Relaxed structures: Fm-3m YB12(111) on Pm-3m ScRh3(111)

1 cell of YB12(111) on 1 of ScRh3(111), with [1-10] along [10-1]; the film is strained by +3.9% and +3.9% in the plane and −0.6% along its normal. The learned potential PET-MAD placed the film on the substrate, for up to three pairs of terminations. DFT then relaxed up to 6 Å on each side of the interface, with the rest of the substrate held and the rest of the film rigid, and the same atoms of each slab alone.

The interface (36 B, 18 Rh, 6 Sc and 3 Y atoms), relaxed in r2SCAN+rVV10:
63
Lattice="5.5025 0 0 -2.7513 4.7653 0 0 0 38.4" pbc="T T F"
Rh 0.002 1.598 7.143
Sc 2.754 1.59 7.057
Rh -1.369 3.971 7.14
Rh 1.371 3.97 7.14
Rh 1.388 0.804 9.298
Rh 4.114 0.802 9.3
Sc -0.002 3.181 9.334
Rh 2.75 3.162 9.299
Sc 0 0 11.542
Rh 2.751 0 11.542
Rh -1.376 2.383 11.542
Rh 1.376 2.383 11.542
Rh 0.003 1.592 13.783
Sc 2.747 1.591 13.781
Rh -1.362 3.963 13.79
Rh 1.373 3.967 13.783
Rh 1.393 0.772 16.026
Rh 4.103 0.806 16.017
Sc 0.034 3.156 16.044
Rh 2.778 3.171 16.026
Sc 5.409 0.052 18.135
Rh 1.449 2.339 18.31
Rh -1.373 2.405 18.395
Rh -0.021 4.749 18.396
B 0.242 1.977 20.044
B 1.155 3.56 20.043
B 1.217 0.372 20.112
B 3.033 3.515 20.108
B 3.029 0.396 20.409
B 3.919 1.936 20.407
B 0.167 3.077 21.557
B -1.691 3.114 21.701
B -0.793 4.667 21.704
Y 4.8 0.402 22.332
B 1.06 2.561 23.001
B 2.896 2.567 23.047
B 1.976 0.968 23.05
B 1.067 0.418 24.492
B 2.916 0.418 24.487
B 0.139 2.018 24.484
B 3.841 2.023 24.482
B 1.061 3.624 24.49
B 2.913 3.628 24.491
B 1.069 1.495 25.946
B 2.91 1.497 25.945
B 1.988 3.087 25.95
Y -0.763 3.614 26.636
B 0.154 0.969 27.307
B 3.823 0.969 27.309
B 1.988 4.145 27.311
B 1.09 0.436 28.754
B 2.885 0.434 28.757
B 0.166 2.039 28.765
B 3.804 2.037 28.766
B 1.064 3.592 28.765
B 2.908 3.592 28.766
B -0.765 1.468 30.227
B -2.624 4.699 30.223
B 1.102 4.693 30.222
Y 1.983 2.028 30.862
B -0.762 2.691 31.362
B -1.565 4.085 31.356
B 0.045 4.083 31.357

The strained slab of Fm-3m YB12(111) alone (36 B and 3 Y atoms), relaxed in r2SCAN+rVV10:
39
Lattice="5.5025 0 0 -2.7513 4.7653 0 0 0 25.6" pbc="T T F"
B 2.936 0.45 7.226
B 1.066 0.456 7.226
B 1.1 3.773 7.212
B 2.908 3.778 7.214
B 0.707 2.099 7.375
B 3.281 2.094 7.367
B -1.636 3.05 8.715
B 0.129 3.052 8.718
B -0.755 4.621 8.72
Y 4.747 0.48 9.362
B 1.997 0.938 10.079
B 1.092 2.535 10.081
B 2.908 2.535 10.076
B 1.076 0.412 11.533
B 2.925 0.412 11.528
B 0.148 2.012 11.525
B 3.85 2.017 11.523
B 1.07 3.618 11.531
B 2.922 3.622 11.532
B 1.078 1.489 12.987
B 2.919 1.491 12.986
B 1.997 3.082 12.991
Y -0.754 3.607 13.677
B 0.163 0.963 14.348
B 3.833 0.963 14.35
B 1.997 4.139 14.352
B 1.099 0.43 15.795
B 2.894 0.428 15.798
B 0.175 2.033 15.806
B 3.813 2.031 15.807
B 1.073 3.586 15.806
B 2.917 3.586 15.807
B -0.756 1.462 17.269
B -2.615 4.693 17.264
B 1.111 4.687 17.263
Y 1.992 2.022 17.903
B -0.753 2.685 18.403
B -1.556 4.079 18.397
B 0.054 4.077 18.398

The interface (36 B, 18 Rh, 6 Sc and 3 Y atoms), relaxed in r2SCAN+rVV10:
63
Lattice="5.5025 0 0 -2.7513 4.7653 0 0 0 38.4" pbc="T T F"
Sc 2.754 1.59 7.03
Rh 0.002 1.598 7.116
Rh -1.369 3.971 7.113
Rh 1.371 3.97 7.113
Rh 1.388 0.804 9.271
Rh 4.114 0.802 9.274
Sc -0.002 3.181 9.307
Rh 2.75 3.162 9.272
Sc 0 0 11.515
Rh 2.751 0 11.515
Rh -1.376 2.383 11.515
Rh 1.376 2.383 11.515
Rh 0.002 1.587 13.746
Rh -1.366 3.964 13.749
Rh 1.376 3.967 13.746
Sc 2.751 1.587 13.8
Rh 1.322 0.765 16.02
Rh 4.163 0.769 16.019
Sc -0.002 3.174 15.951
Rh 2.748 3.232 16.023
Rh 2.75 0.005 18.195
Rh 1.387 2.37 18.196
Rh 4.116 2.371 18.195
Sc 2.75 4.758 18.712
B -0.001 2.167 19.882
B -0.868 3.671 19.888
B 0.867 3.671 19.883
Y 2.767 1.572 20.632
B -0.003 1.042 21.216
B -1.842 4.233 21.226
B 1.84 4.235 21.219
B -0.918 1.591 22.671
B 0.939 1.582 22.663
B -1.81 3.146 22.679
B 1.841 3.146 22.663
B -0.885 4.747 22.68
B 0.906 4.748 22.673
B 0.932 0.518 24.131
B 4.589 0.519 24.129
B 2.757 3.684 24.127
Y 0.007 3.161 24.802
B 1.84 1.042 25.489
B 3.678 1.043 25.495
B 2.755 2.635 25.489
B -1.816 3.175 26.945
B -0.911 4.733 26.947
B -0.888 1.573 26.95
B 0.91 1.569 26.953
B 1.833 3.175 26.954
B 0.938 4.736 26.955
B 2.762 0.539 28.383
B 1.841 2.109 28.423
B 3.664 2.123 28.415
Y 2.757 4.71 29.024
B 0.01 4.224 29.712
B -0.927 2.711 29.795
B 0.922 2.687 29.805
B -1.031 4.38 31.093
B 1.05 4.375 31.085
B 0.906 1.308 31.163
B 4.643 1.342 31.154
B 1.88 2.848 31.367
B 3.648 2.844 31.372

The strained slab of Fm-3m YB12(111) alone (36 B and 3 Y atoms), relaxed in r2SCAN+rVV10:
39
Lattice="5.5025 0 0 -2.7513 4.7653 0 0 0 25.6" pbc="T T F"
B -0.824 3.631 7.135
B 0.786 3.632 7.149
B -0.024 2.23 7.154
Y 2.753 1.577 7.608
B -0.013 1.017 8.287
B -1.87 4.232 8.28
B 1.848 4.231 8.279
B 1.841 0.004 9.731
B 3.65 0.006 9.727
B 0.924 1.585 9.741
B 4.561 1.59 9.741
B 3.662 3.149 9.742
B 1.828 3.152 9.738
B 0.923 0.517 11.206
B 4.577 0.52 11.203
B 2.745 3.686 11.203
Y -0.002 3.16 11.879
B 1.831 1.041 12.566
B 3.669 1.042 12.571
B 2.746 2.634 12.566
B -0.897 1.572 14.027
B 0.901 1.568 14.03
B -1.825 3.174 14.022
B 1.824 3.174 14.03
B -0.92 4.732 14.024
B 0.929 4.735 14.032
B 2.753 0.538 15.459
B 1.832 2.108 15.5
B 3.655 2.123 15.492
Y 2.748 4.71 16.101
B 0.002 4.223 16.789
B -0.936 2.71 16.871
B 0.913 2.686 16.882
B 0.897 1.307 18.24
B 4.635 1.341 18.231
B -1.04 4.379 18.169
B 1.041 4.374 18.162
B 1.871 2.847 18.444
B 3.639 2.843 18.448
